Relaxed structures from a DFT study of these cases:
- an O vacancy with added S near the interface of amorphous SiO2 on amorphous InGaZnO4 (model 2)
- an O vacancy near the interface of amorphous SiO2 on amorphous InGaZnO4 (model 2)

They can include metastable forms and reference structures, such as a clean host or a free molecule. Learned potentials proposed many of the starting structures, and made any amorphous part.

A periodic cell (Ga20In20O149SSi35Zn20, charge +1, net moment 1 μB), relaxed in r2SCAN:
245
Lattice="11 0 0 0 11 0 0 0 26.7144" pbc="T T T"
O 4.792 3.173 0.01
In 0.034 9.044 0.03
In 8.448 5.792 0.061
O 3.567 9.06 0.143
Zn 9.065 1.183 0.24
O 7.04 1.47 0.206
Zn 10.792 3.523 0.592
O 7.276 3.981 0.557
O 6.747 6.907 0.72
O 6.865 9.489 0.878
Zn 5.937 0.158 0.958
O 9.794 10.563 0.974
Ga 2.581 10.527 1.09
Zn 2.709 7.584 1.239
O 9.778 7.828 1.271
Zn 2.401 2.557 1.731
O 4.008 6.258 1.687
O 4.267 0.069 1.77
O 9.607 2.449 1.804
O 1.478 9.189 1.806
O 1.078 4.101 1.993
O 9.132 5.361 2.091
O 1.665 0.856 2.15
In 8.549 9.256 2.242
Zn 10.768 6.582 2.311
Zn 10.619 0.741 2.428
In 7.955 3.488 2.585
In 5.779 6.678 2.576
O 1.53 6.856 2.947
O 3.525 3.324 3.035
In 2.878 5.266 3.164
O 6.657 2.057 3.342
O 7.52 7.681 3.432
Ga 4.606 10.295 3.441
O 8.984 10.859 3.513
Ga 1.667 8.622 3.628
In 0.088 3.626 3.75
O 6.819 5.116 3.666
O 3.579 8.784 3.684
O 6.41 10.236 3.734
Ga 8.556 6.04 3.83
Zn 4.885 2.423 4.012
Zn 1.962 0.863 4.241
O 0.202 1.669 4.245
Ga 7.424 0.716 4.376
O 9.21 4.141 4.43
O 4.502 6.289 4.413
O 10.117 6.808 4.43
O 3.906 0.656 4.471
O 0.952 10.049 4.607
O 1.584 4.673 5.048
Zn 10.114 0.141 5.132
Zn 6.94 8.728 5.08
Ga 5.803 5.215 5.347
Ga 3.77 7.754 5.42
O 1.853 7.827 5.535
O 8.666 1.429 5.614
O 4.663 3.672 5.601
O 5.068 9.063 5.935
Ga 2.831 3.628 6.037
O 8.379 9.614 6.045
In 0.325 6.354 6.072
O 6.193 1.029 6.21
O 2.368 1.837 6.216
O 6.738 6.848 6.151
In 9.068 3.337 6.431
Ga 1.131 9.537 6.443
In 4.347 0.101 6.48
O 7.085 4.344 6.476
O 0.007 0.028 6.919
O 4.073 6.702 7.008
Zn 7.871 0.467 7.212
Zn 6.136 2.767 7.227
O 9.59 5.417 7.196
O 2.73 9.934 7.249
Ga 0.886 1.584 7.34
Ga 7.784 5.923 7.382
O 10.901 3.132 7.496
Zn 5.595 7.845 7.475
O 10.929 8.384 7.462
Ga 9.12 8.916 7.529
O 2.9 4.085 7.812
O 8.018 2.327 8.084
O 1.221 6.175 8.069
Ga 3.058 5.886 8.256
O 8.28 7.562 8.481
O 4.45 0.699 8.57
Zn 10.974 4.718 8.75
O 8.419 10.247 8.69
Zn 3.367 2.501 8.802
O 1.701 1.4 8.998
O 5.492 3.108 9.04
O 5.411 8.841 9.036
O 7.104 5.498 9.117
Ga 0.719 7.825 9.198
In 3.526 9.831 9.169
O 2.602 7.891 9.623
Ga 8.527 2.684 9.773
O 4.069 5.721 9.831
Ga 5.633 4.708 9.917
Zn 9.928 10.668 9.873
Ga 8.666 6.237 9.959
O 10.528 6.606 9.993
O 9.964 1.579 10.066
In 7.145 9.064 10.097
O 0.424 9.48 10.141
O 9.231 4.347 10.294
In 5.231 1.403 10.445
Ga 0.716 2.05 10.362
O 0.97 3.881 10.702
O 3.64 2.76 10.794
O 7.34 2.142 11.13
Ga 3.637 7.168 11.08
O 3.454 10.752 11.06
O 7.939 7.35 11.279
O 6.096 10.634 11.287
O 8.738 9.988 11.368
Ga 2.679 4.097 11.532
O 5.95 4.787 11.757
O 5.257 7.836 11.793
In 1.532 10.217 11.796
Zn 10.344 4.211 11.918
O 0.829 1.18 11.955
O 2.942 5.844 12.228
In 7.638 0.466 12.441
S 10.674 6.414 12.423
O 2.74 8.51 12.374
In 4.545 9.687 12.553
Zn 6.888 3.398 12.684
In 9.304 8.526 12.706
In 6.609 6.479 12.755
Zn 1.55 7.283 13.229
O 2.53 3.574 13.3
O 0.24 9.178 13.407
O 6.204 1.765 13.464
O 10.277 3.169 13.595
In 1.162 2.043 13.813
O 8.046 4.49 13.77
O 1.972 0.002 13.979
O 8.042 7.429 14.02
O 8.484 10.414 14.003
O 5.258 10.509 14.243
In 3.395 5.157 14.266
O 5.213 6.31 14.442
Si 5.389 1.038 14.695
Si 9.178 3.76 14.69
Si 0.879 10.056 14.659
O 3.968 1.766 14.987
O 2.097 6.631 15.045
O 10.704 10.965 15.304
O 8.493 2.53 15.523
Si 9.191 10.389 15.461
Si 8.052 7.72 15.629
O 1.572 2.737 15.674
O 3.964 8.33 15.656
O 9.933 4.698 15.808
Si 5.206 7.31 15.767
O 1.428 9.063 15.79
O 6.533 8.187 15.944
O 9.212 8.817 15.871
O 6.22 1.273 16.062
Si 3.086 2.55 16.09
Si 2.459 7.871 16.067
O 3.878 4.068 16.18
Si 7.711 1.573 16.584
O 8.327 6.494 16.609
O 8.491 0.171 16.651
O 4.94 6.314 17.01
Si 9.443 5.462 17.167
Si 4.761 4.772 17.421
O 3.121 1.895 17.544
O 6.2 4.102 17.571
O 2.431 7.52 17.618
O 7.686 2.104 18.099
O 10.551 6.239 18.062
O 8.72 4.476 18.204
O 0.728 0.762 18.373
Si 7.411 3.622 18.557
Si 2.02 1.737 18.72
O 3.93 4.613 18.77
O 1.427 3.162 19.198
Si 2.549 7.879 19.194
O 9.895 9.751 19.245
O 2.993 9.401 19.482
Si 10.865 0.038 19.56
Si 10.831 6.524 19.661
O 1.122 7.479 19.811
O 2.932 1.045 19.863
O 3.665 6.963 19.882
O 7.087 3.751 20.11
Si 3.833 5.402 20.196
O 9.927 1.119 20.342
O 0.071 5.089 20.397
O 9.66 7.398 20.383
Si 2.588 10.603 20.503
Si 1.229 3.962 20.599
Si 9.294 8.969 20.586
O 0.989 10.533 20.622
O 2.595 4.747 20.982
O 5.188 5.311 21.015
O 7.705 9.047 20.951
Si 6.433 4.398 21.442
O 0.978 2.841 21.741
Si 9.416 0.568 21.794
O 9.844 9.953 21.815
O 7.795 0.527 21.903
O 3.235 10.56 21.95
O 7.448 5.348 22.22
Si 7.256 10.002 22.219
O 5.855 3.174 22.308
O 5.665 9.875 22.318
O 10.075 1.49 22.94
Si 4.414 10.595 23.031
Si 0.496 2.25 23.163
O 8.823 7.378 23.322
O 9.71 4.991 23.378
O 4.902 1.054 23.511
Si 8.322 5.834 23.49
Si 5.321 2.592 23.69
O 7.87 9.706 23.7
O 1.422 1.208 24.019
O 3.973 3.35 24.234
O 0.535 3.469 24.21
O 1.014 5.995 24.293
Si 8.904 8.631 24.349
O 3.847 9.839 24.326
Si 10.847 4.888 24.49
O 6.486 2.819 24.803
O 10.346 9.131 24.803
O 7.618 5.588 24.894
O 3.297 7.288 24.859
Si 2.103 6.353 25.433
O 5.633 8.365 25.437
Si 4.038 8.639 25.374
Si 1.238 1.262 25.646
Si 3.492 3.51 25.764
O 8.206 8.14 25.765
O 2.767 4.933 25.983
O 10.284 4.908 26.035
O 10.823 1.839 26.187
O 2.417 2.335 26.276
O 1.555 10.798 26.254
Si 6.404 2.92 26.421
Si 6.789 8.254 26.528
O 1.338 7.15 26.614

A periodic cell (Ga20In20O149SSi35Zn20), relaxed in r2SCAN:
245
Lattice="11 0 0 0 11 0 0 0 26.7144" pbc="T T T"
O 4.761 3.19 0.009
In 10.991 9.03 0.013
In 8.49 5.851 0.14
O 3.515 9.024 0.126
Zn 9.047 1.168 0.234
O 7.016 1.51 0.192
Zn 10.774 3.508 0.606
O 7.238 4.026 0.622
O 6.748 6.943 0.739
O 6.798 9.511 0.888
Zn 5.914 0.209 0.952
O 9.753 10.533 0.97
Ga 2.555 10.491 1.074
Zn 2.68 7.532 1.216
O 9.725 7.773 1.232
O 3.995 6.212 1.648
Zn 2.397 2.51 1.727
O 4.249 0.028 1.756
O 9.588 2.406 1.787
O 1.432 9.156 1.782
O 1.081 4.048 2
O 1.655 0.814 2.139
O 9.161 5.323 2.112
In 8.493 9.229 2.241
Zn 10.75 6.588 2.341
Zn 10.601 0.706 2.432
In 7.955 3.441 2.604
In 5.769 6.62 2.56
O 1.536 6.823 2.918
O 3.553 3.283 2.996
In 2.881 5.217 3.144
O 6.664 1.996 3.36
O 7.518 7.635 3.441
Ga 4.625 10.247 3.422
O 8.992 10.802 3.524
Ga 1.658 8.592 3.601
O 3.572 8.745 3.638
O 6.824 5.072 3.657
O 6.428 10.181 3.728
In 0.114 3.591 3.78
Ga 8.555 5.995 3.839
Zn 4.886 2.381 4.013
Zn 1.983 0.816 4.239
O 0.214 1.621 4.226
Ga 7.423 0.657 4.415
O 9.212 4.077 4.404
O 4.513 6.245 4.355
O 10.126 6.773 4.409
O 3.936 0.605 4.46
O 0.974 10.011 4.598
Zn 10.141 0.08 5.129
O 1.608 4.634 5.05
Zn 6.948 8.671 5.106
Ga 5.791 5.164 5.34
Ga 3.772 7.717 5.354
O 1.845 7.783 5.508
O 8.693 1.344 5.633
O 4.646 3.639 5.587
O 5.069 9.009 5.897
Ga 2.831 3.569 6.061
In 0.317 6.334 6.09
O 8.385 9.549 6.084
O 6.242 0.962 6.224
O 2.419 1.762 6.197
O 6.717 6.765 6.159
In 9.085 3.257 6.403
O 7.102 4.254 6.419
Ga 1.159 9.459 6.439
In 4.382 0.062 6.486
O 4.029 6.635 6.889
O 0.031 10.93 6.91
O 9.639 5.33 7.072
Zn 6.208 2.696 7.247
O 2.751 9.913 7.233
Zn 7.934 0.397 7.276
Ga 0.964 1.442 7.344
O 10.973 2.986 7.322
Ga 7.838 5.833 7.321
Zn 5.535 7.76 7.47
O 10.965 8.3 7.475
Ga 9.155 8.858 7.563
O 2.862 4.033 7.842
O 8.095 2.277 8.116
O 1.209 6.092 8.146
Ga 3.089 5.854 8.219
O 8.349 7.434 8.434
O 4.502 0.675 8.583
Zn 0.241 4.414 8.584
O 8.466 10.146 8.758
Zn 3.412 2.478 8.893
O 1.767 1.348 9.001
O 5.487 3.08 9.009
O 7.34 5.25 9.048
O 5.461 8.866 8.957
In 3.535 9.842 9.166
Ga 0.763 7.772 9.254
O 4.457 5.888 9.498
O 2.678 7.832 9.527
Ga 8.716 2.685 9.782
Ga 8.831 6.145 9.838
Ga 5.793 4.674 9.865
O 9.617 4.348 10.032
Zn 9.944 10.54 10.007
O 10.062 1.472 10.066
O 0.548 9.466 10.135
In 7.132 8.917 10.184
O 10.563 6.825 10.325
In 5.416 1.399 10.426
Ga 0.797 1.949 10.425
O 1.232 3.79 10.499
Ga 3.865 7.126 10.836
O 3.774 2.602 10.906
O 7.496 2.134 11.112
O 3.454 10.592 11.092
O 8.051 7.096 11.242
O 6.183 10.624 11.255
Zn 10.985 5.015 11.37
O 8.771 9.736 11.475
O 5.466 7.862 11.572
Ga 2.792 3.875 11.698
O 6.112 4.726 11.68
O 3.22 5.667 11.797
In 1.589 10.04 11.909
O 0.967 1.062 11.981
In 7.76 0.405 12.403
In 9.637 8.019 12.427
O 2.928 8.304 12.426
In 4.65 9.612 12.519
Zn 6.955 3.351 12.734
In 6.643 6.417 12.75
O 2.068 3.719 13.335
S 0.12 6.123 13.267
O 0.098 9.284 13.31
O 6.16 1.727 13.377
In 2.72 6.558 13.563
O 8.116 4.463 13.798
In 1.148 1.875 13.885
O 8.09 7.475 13.916
O 10.296 2.895 14.021
O 5.008 6.578 14.147
O 1.933 10.847 14.117
O 5.221 10.474 14.228
O 8.384 10.974 14.226
Si 5.364 1.021 14.629
Si 0.763 9.894 14.687
Si 9.145 3.689 14.797
O 3.904 1.736 14.882
Zn 0.95 4.615 14.996
O 10.725 10.883 15.444
Si 7.994 7.785 15.517
O 2.142 6.248 15.57
Si 5.084 7.339 15.592
O 3.755 8.281 15.608
Si 9.133 10.563 15.556
O 1.65 2.93 15.711
O 1.195 8.721 15.706
O 8.244 2.78 15.788
O 6.444 8.176 15.783
O 10.018 4.697 15.893
O 9.017 8.971 15.854
O 6.148 1.226 16.043
Si 3.2 2.601 16.063
Si 2.347 7.734 16.242
O 4.136 3.905 16.265
O 8.358 6.556 16.506
Si 7.568 1.631 16.696
O 8.543 0.353 16.827
O 4.946 6.328 16.83
Si 9.409 5.539 17.189
O 3.048 1.769 17.438
Si 4.728 4.855 17.419
O 2.467 7.736 17.822
O 6.143 4.384 17.978
O 10.517 6.314 18.099
O 7.419 2.171 18.21
O 8.711 4.508 18.196
O 0.703 0.718 18.376
O 3.689 4.862 18.648
Si 1.997 1.713 18.651
Si 7.405 3.704 18.695
O 1.39 3.141 19.135
O 9.931 9.711 19.29
Si 2.539 7.947 19.414
Si 10.841 0.046 19.583
Si 10.808 6.539 19.709
O 2.922 1.1 19.831
O 2.996 9.442 19.778
O 1.08 7.506 19.935
O 3.62 7.002 20.122
Si 3.778 5.405 20.172
O 9.839 1.111 20.306
O 7.352 3.786 20.297
O 0.069 5.075 20.379
O 9.614 7.38 20.441
Si 1.213 3.922 20.551
Si 9.263 8.96 20.613
Si 2.558 10.747 20.624
O 0.955 10.675 20.72
O 5.196 5.155 20.836
O 7.663 9.055 20.942
O 2.589 4.67 20.972
Si 6.44 4.387 21.483
O 0.933 2.8 21.69
Si 9.349 0.582 21.77
O 9.786 9.968 21.833
O 7.73 0.544 21.875
O 3.205 10.873 22.07
Si 7.191 10.023 22.192
O 5.842 3.145 22.322
O 5.592 9.918 22.277
O 7.248 5.436 22.377
O 10.015 1.5 22.914
Si 0.448 2.241 23.125
Si 4.416 10.665 23.091
O 9.601 5.007 23.402
O 8.772 7.416 23.351
Si 8.241 5.889 23.566
O 5.027 1.036 23.692
Si 5.351 2.612 23.738
O 7.793 9.738 23.68
O 1.368 1.211 24.002
O 0.47 3.476 24.15
O 3.963 3.334 24.23
O 0.944 5.993 24.267
Si 8.849 8.694 24.348
O 3.821 9.822 24.317
Si 10.778 4.881 24.475
O 6.505 2.951 24.832
O 3.243 7.277 24.821
O 10.299 9.189 24.787
O 7.606 5.682 25.007
Si 2.047 6.341 25.397
O 5.587 8.33 25.44
Si 3.996 8.614 25.358
Si 1.206 1.252 25.629
Si 3.462 3.504 25.753
O 8.166 8.249 25.777
O 2.716 4.922 25.942
O 10.264 4.883 26.036
O 10.796 1.834 26.173
O 1.529 10.79 26.237
O 2.393 2.323 26.254
Si 6.389 2.981 26.45
Si 6.747 8.279 26.533
O 1.296 7.14 26.585

A periodic cell (Ga20In20O149SSi35Zn20, charge +1, net moment 1 μB), relaxed in r2SCAN:
245
Lattice="11 0 0 0 11 0 0 0 26.7144" pbc="T T T"
O 4.747 3.183 0.021
In 0.014 9.029 0.039
In 8.461 5.806 0.11
O 3.521 9.03 0.134
Zn 9.037 1.199 0.234
O 7.009 1.501 0.207
Zn 10.776 3.515 0.603
O 7.228 4.01 0.629
O 6.754 6.928 0.744
Zn 5.898 0.181 0.913
O 6.802 9.496 0.895
O 9.743 10.571 1.034
Ga 2.568 10.491 1.084
Zn 2.693 7.53 1.213
O 9.747 7.822 1.274
O 3.997 6.198 1.643
Zn 2.393 2.517 1.704
O 4.258 0.029 1.774
O 9.594 2.407 1.795
O 1.441 9.168 1.796
O 1.078 4.048 2.001
O 9.159 5.334 2.093
O 1.66 0.819 2.161
Zn 10.759 6.582 2.33
In 8.468 9.206 2.266
Zn 10.618 0.717 2.459
In 7.962 3.44 2.605
In 5.771 6.598 2.554
O 1.547 6.827 2.908
O 3.525 3.268 3.009
In 2.879 5.215 3.138
O 6.67 2.016 3.4
O 7.516 7.628 3.447
Ga 4.659 10.241 3.433
O 9.078 10.81 3.514
Ga 1.667 8.586 3.605
O 3.588 8.75 3.643
O 6.838 5.068 3.656
O 6.482 10.193 3.733
In 0.133 3.581 3.788
Ga 8.567 5.99 3.83
Zn 4.873 2.386 4.005
O 0.196 1.59 4.208
Zn 1.998 0.817 4.273
O 4.523 6.235 4.348
O 9.223 4.057 4.395
O 10.142 6.753 4.4
O 3.968 0.59 4.483
Ga 7.366 0.694 4.491
O 0.957 10.003 4.607
O 1.616 4.637 5.04
Zn 6.979 8.645 5.125
Zn 10.111 10.968 5.175
Ga 5.802 5.162 5.338
Ga 3.794 7.712 5.347
O 1.865 7.782 5.496
O 8.726 1.297 5.648
O 4.661 3.63 5.592
O 5.105 9.004 5.886
O 8.511 9.508 5.993
O 2.39 1.777 6.146
Ga 2.841 3.579 6.055
In 0.329 6.328 6.089
O 6.285 0.954 6.234
O 6.727 6.765 6.158
In 9.098 3.269 6.398
O 7.114 4.253 6.409
Ga 1.188 9.442 6.445
In 4.424 0.032 6.503
O 4.044 6.628 6.878
O 0.049 10.937 6.895
O 9.644 5.336 7.058
O 2.772 9.909 7.228
Zn 7.959 0.443 7.346
Ga 0.969 1.461 7.335
Zn 6.199 2.724 7.257
O 10.984 3.004 7.302
Ga 7.85 5.838 7.322
Zn 5.537 7.741 7.486
O 10.991 8.303 7.47
Ga 9.18 8.848 7.548
O 2.882 4.031 7.833
O 8.1 2.309 8.106
O 1.223 6.086 8.124
Ga 3.1 5.858 8.218
O 8.357 7.443 8.423
O 4.514 0.679 8.571
Zn 0.255 4.415 8.599
O 8.484 10.145 8.718
Zn 3.427 2.484 8.894
O 5.479 8.893 8.935
O 1.782 1.35 8.979
O 5.498 3.077 9.023
O 7.347 5.259 9.043
In 3.537 9.843 9.175
Ga 0.781 7.77 9.257
O 4.473 5.895 9.488
O 2.695 7.821 9.506
Ga 8.724 2.688 9.789
Ga 8.843 6.147 9.841
Ga 5.804 4.679 9.869
O 10.076 1.465 9.997
O 9.619 4.344 10.031
Zn 9.958 10.53 10.005
O 0.576 9.473 10.118
In 7.129 8.901 10.195
O 10.58 6.808 10.295
Ga 0.803 1.945 10.406
In 5.405 1.393 10.455
O 1.231 3.789 10.472
Ga 3.87 7.122 10.84
O 3.764 2.6 10.899
O 7.507 2.126 11.107
O 3.467 10.604 11.092
O 8.064 7.092 11.246
O 6.19 10.616 11.251
Zn 10.989 5.007 11.377
O 8.777 9.736 11.448
O 5.481 7.856 11.56
Ga 2.785 3.875 11.695
O 6.115 4.722 11.678
O 3.222 5.663 11.791
In 1.597 10.052 11.915
O 0.946 1.065 11.964
In 7.764 0.402 12.402
O 2.935 8.298 12.4
In 9.625 8.029 12.457
In 4.658 9.599 12.521
Zn 6.946 3.345 12.74
In 6.66 6.399 12.766
O 2.03 3.726 13.312
S 0.117 6.133 13.259
O 0.097 9.293 13.301
O 6.141 1.717 13.352
In 2.724 6.561 13.56
O 8.092 4.487 13.789
In 1.11 1.889 13.877
O 8.084 7.491 13.924
O 10.247 2.887 13.989
O 5.007 6.586 14.137
O 1.918 10.862 14.103
O 5.198 10.476 14.225
O 8.364 10.917 14.213
Si 5.342 1.025 14.618
Si 0.753 9.907 14.683
Si 9.122 3.701 14.785
O 3.887 1.748 14.867
Zn 0.942 4.642 15.022
O 10.708 10.894 15.43
Si 7.985 7.791 15.531
O 2.128 6.259 15.563
Si 5.075 7.342 15.587
O 3.742 8.282 15.585
Si 9.119 10.558 15.557
O 1.631 2.94 15.695
O 1.187 8.734 15.699
O 8.212 2.795 15.77
O 6.433 8.18 15.785
O 10.007 4.699 15.88
O 9.014 8.97 15.878
O 6.132 1.233 16.025
Si 3.18 2.604 16.055
Si 2.338 7.745 16.236
O 4.115 3.908 16.263
O 8.344 6.549 16.502
Si 7.547 1.642 16.684
O 8.528 0.369 16.81
O 4.923 6.331 16.82
Si 9.398 5.535 17.186
O 3.02 1.765 17.424
Si 4.714 4.858 17.416
O 2.464 7.746 17.813
O 6.136 4.395 17.963
O 10.505 6.311 18.095
O 7.396 2.175 18.199
O 8.705 4.497 18.185
O 0.685 0.719 18.382
Si 1.982 1.712 18.65
O 3.683 4.861 18.649
Si 7.39 3.708 18.686
O 1.381 3.141 19.136
O 9.918 9.713 19.304
Si 2.53 7.951 19.408
Si 10.828 0.049 19.593
Si 10.799 6.538 19.706
O 2.913 1.1 19.827
O 2.984 9.445 19.776
O 1.07 7.508 19.922
O 3.609 7.006 20.118
Si 3.769 5.409 20.172
O 9.825 1.109 20.323
O 7.339 3.793 20.287
O 0.062 5.075 20.379
O 9.608 7.376 20.447
Si 1.208 3.924 20.551
Si 9.258 8.955 20.624
Si 2.548 10.748 20.622
O 0.945 10.681 20.729
O 5.187 5.168 20.842
O 2.582 4.671 20.974
O 7.659 9.046 20.962
Si 6.441 4.409 21.475
O 0.929 2.804 21.697
Si 9.345 0.576 21.787
O 7.726 0.536 21.907
O 9.78 9.96 21.852
O 3.196 10.871 22.071
Si 7.184 10.014 22.207
O 5.857 3.174 22.337
O 7.265 5.47 22.347
O 5.585 9.911 22.29
O 10.015 1.495 22.93
Si 0.447 2.238 23.127
Si 4.409 10.67 23.088
O 9.598 4.987 23.401
O 8.828 7.412 23.38
Si 8.25 5.892 23.55
O 5.018 1.046 23.681
Si 5.349 2.619 23.733
O 7.775 9.715 23.701
O 1.366 1.205 24.011
O 3.961 3.339 24.236
O 0.477 3.469 24.164
O 0.935 5.997 24.276
O 3.822 9.836 24.331
Si 8.85 8.697 24.367
Si 10.777 4.873 24.471
O 6.497 2.939 24.844
O 3.237 7.284 24.834
O 10.277 9.248 24.84
O 7.585 5.675 24.98
Si 2.042 6.343 25.401
Si 3.997 8.621 25.36
O 5.586 8.326 25.45
Si 1.198 1.25 25.632
Si 3.455 3.506 25.754
O 8.175 8.222 25.793
O 2.707 4.923 25.951
O 10.256 4.878 26.034
O 10.787 1.828 26.186
O 2.382 2.323 26.265
O 1.518 10.793 26.264
Si 6.372 2.968 26.455
Si 6.75 8.262 26.535
O 1.292 7.143 26.596

A periodic cell (Ga20In20O149SSi35Zn20, charge +2), relaxed in HSE06:
245
Lattice="11 0 0 0 11 0 0 0 26.7144" pbc="T T T"
O 4.761 3.037 0.004
O 1.377 6.948 0.049
In 0.026 9.095 0.044
O 3.584 9.09 0.107
Zn 8.99 1.112 0.208
O 6.983 1.341 0.181
Zn 10.696 3.411 0.558
O 7.23 3.859 0.553
O 6.753 6.824 0.691
Zn 5.905 0.001 0.935
O 6.911 9.389 0.894
O 9.785 10.553 0.984
Ga 2.575 10.552 1.088
Zn 2.81 7.648 1.25
O 9.938 7.847 1.331
O 9.509 2.38 1.749
Zn 2.338 2.641 1.702
Zn 0.074 6.303 1.659
O 4.257 0.014 1.796
O 4.061 6.317 1.765
O 1.534 9.17 1.791
O 0.945 4.156 1.922
O 9.134 5.361 2.014
O 1.65 0.899 2.103
In 8.635 9.202 2.246
Zn 10.578 0.777 2.42
In 7.982 3.506 2.619
In 5.862 6.684 2.588
O 1.458 6.791 2.994
O 3.407 3.382 3.081
In 2.953 5.37 3.268
O 6.649 2.11 3.382
O 7.558 7.704 3.412
Ga 4.578 10.271 3.481
O 8.973 10.833 3.516
Ga 1.599 8.558 3.614
O 6.894 5.156 3.671
Ga 8.707 6.104 3.742
O 3.523 8.779 3.737
In 0.196 3.671 3.793
O 6.379 10.242 3.769
Zn 4.841 2.455 3.982
Zn 1.953 0.82 4.164
O 0.23 1.697 4.223
Ga 7.413 0.718 4.34
O 9.3 4.156 4.388
O 3.883 0.671 4.461
O 4.547 6.328 4.465
O 0.945 10.022 4.582
O 9.952 6.942 4.745
Zn 10.122 0.154 5.113
O 1.6 4.706 5.112
Zn 6.959 8.727 5.09
Ga 5.872 5.228 5.332
Ga 3.757 7.79 5.455
O 8.649 1.416 5.591
O 4.678 3.723 5.588
O 1.824 7.821 5.583
O 5.06 9.087 5.958
Ga 2.866 3.654 6.064
In 0.303 6.37 6.138
O 8.347 9.623 6.121
O 6.173 1.044 6.245
O 6.725 6.846 6.212
O 2.449 1.859 6.272
In 9.081 3.31 6.376
Ga 1.158 9.532 6.426
In 4.328 0.15 6.476
O 7.137 4.332 6.453
O 0.039 0.021 6.88
O 3.987 6.784 7.073
Zn 7.857 0.439 7.196
Zn 6.172 2.776 7.237
Ga 0.938 1.546 7.324
O 9.62 5.326 7.257
O 2.733 9.978 7.269
O 10.913 3.058 7.418
Ga 7.83 5.9 7.361
Zn 5.573 7.849 7.491
O 10.974 8.433 7.554
Ga 9.155 8.908 7.553
O 2.855 4.137 7.834
O 8.046 2.324 8.084
O 1.139 6.2 8.25
Ga 3.007 5.925 8.304
O 8.438 7.476 8.49
O 4.455 0.733 8.588
Zn 0.009 4.58 8.647
O 8.442 10.217 8.729
Zn 3.357 2.536 8.805
O 1.691 1.437 9.016
O 5.49 3.138 9.04
O 7.032 5.537 9.083
O 5.449 8.858 9.061
Ga 0.775 7.931 9.246
In 3.583 9.87 9.168
O 2.627 7.969 9.657
Ga 8.52 2.729 9.766
Ga 5.59 4.736 9.918
O 4.023 5.748 9.874
Zn 9.915 10.723 9.918
Ga 8.558 6.238 9.956
O 9.959 1.645 10.112
In 7.149 9.139 10.132
O 9.255 4.442 10.24
O 0.418 9.538 10.221
In 5.222 1.453 10.444
Ga 0.718 2.086 10.378
O 10.566 6.814 10.376
O 0.955 3.92 10.709
O 3.655 2.833 10.797
O 7.35 2.201 11.141
Ga 3.632 7.214 11.113
O 3.474 10.796 11.059
O 7.909 7.395 11.268
O 6.098 10.699 11.294
O 8.718 10.045 11.409
Ga 2.67 4.151 11.537
O 5.97 4.847 11.745
O 5.24 7.884 11.833
In 1.568 10.288 11.819
Zn 10.328 4.257 11.927
O 0.847 1.23 11.969
S 10.662 6.59 12.008
O 2.887 5.904 12.246
O 2.745 8.582 12.375
In 7.618 0.528 12.461
In 4.549 9.742 12.555
Zn 6.863 3.449 12.699
In 6.582 6.532 12.761
In 9.266 8.622 12.772
Zn 1.521 7.369 13.197
O 2.517 3.627 13.301
O 6.189 1.804 13.465
O 0.234 9.112 13.491
O 10.311 3.245 13.596
In 1.175 2.084 13.821
O 8.074 4.502 13.761
O 1.917 0.015 13.974
O 8.075 7.409 14.015
O 8.47 10.434 14.007
O 5.239 10.556 14.244
In 3.342 5.2 14.292
O 5.188 6.299 14.441
Si 5.373 1.081 14.699
Si 9.184 3.773 14.696
Si 0.862 10.06 14.698
O 3.954 1.809 14.983
O 2.027 6.688 15.004
O 10.676 10.965 15.316
O 8.51 2.514 15.488
Si 9.167 10.397 15.473
Si 8.048 7.714 15.628
O 3.949 8.307 15.646
O 1.568 2.766 15.673
O 9.916 4.701 15.829
Si 5.195 7.297 15.766
O 1.454 9.12 15.846
O 6.524 8.175 15.899
O 9.191 8.825 15.862
O 6.213 1.319 16.053
Si 3.076 2.579 16.101
Si 2.441 7.883 16.069
O 3.846 4.103 16.195
O 8.45 0.173 16.648
Si 7.708 1.591 16.57
O 8.329 6.506 16.616
O 4.955 6.317 17.016
Si 9.432 5.469 17.187
Si 4.764 4.777 17.428
O 3.117 1.9 17.537
O 6.199 4.09 17.525
O 2.43 7.467 17.6
O 7.708 2.125 18.077
O 10.555 6.229 18.065
O 8.691 4.507 18.226
O 0.742 0.757 18.374
Si 7.39 3.629 18.541
Si 2.034 1.722 18.725
O 3.976 4.608 18.795
O 1.453 3.143 19.216
Si 2.564 7.849 19.172
O 9.921 9.737 19.233
O 2.994 9.378 19.423
Si 10.885 0.023 19.557
Si 10.848 6.505 19.662
O 2.962 1.013 19.841
O 1.148 7.443 19.801
O 3.69 6.955 19.87
O 7.015 3.731 20.077
Si 3.846 5.401 20.216
O 9.94 1.098 20.334
O 0.079 5.068 20.388
O 9.694 7.388 20.382
Si 2.612 10.567 20.464
Si 1.241 3.954 20.604
Si 9.325 8.955 20.571
O 1.016 10.515 20.607
O 7.741 9.019 20.935
O 2.596 4.754 20.982
O 5.175 5.306 21.076
Si 6.428 4.378 21.436
Si 9.426 0.548 21.781
O 0.988 2.847 21.755
O 9.869 9.941 21.799
O 7.81 0.487 21.902
O 3.281 10.486 21.896
O 7.503 5.311 22.147
Si 7.297 9.955 22.214
O 5.884 3.152 22.317
O 5.71 9.799 22.309
O 10.071 1.483 22.922
Si 4.448 10.523 22.983
Si 0.489 2.234 23.157
O 8.84 7.336 23.309
O 9.731 4.969 23.377
Si 8.334 5.796 23.439
O 4.926 0.987 23.453
Si 5.334 2.519 23.665
O 7.914 9.662 23.695
O 1.403 1.175 24.003
O 3.973 3.249 24.213
O 0.524 3.433 24.23
Si 8.928 8.574 24.348
O 3.869 9.761 24.27
O 1.024 5.95 24.374
Si 10.844 4.853 24.505
O 6.473 2.73 24.805
O 7.573 5.521 24.806
O 10.367 9.061 24.82
O 3.272 7.251 24.938
Si 4.054 8.608 25.361
Si 2.134 6.255 25.503
O 5.644 8.32 25.453
Si 1.203 1.221 25.622
Si 3.495 3.406 25.736
O 8.227 8.061 25.753
O 2.838 4.85 25.986
O 10.244 4.873 26.04
O 10.775 1.766 26.149
O 1.535 10.767 26.246
O 2.372 2.293 26.259
Si 6.366 2.789 26.418
Si 6.819 8.182 26.52
In 8.326 5.614 26.697
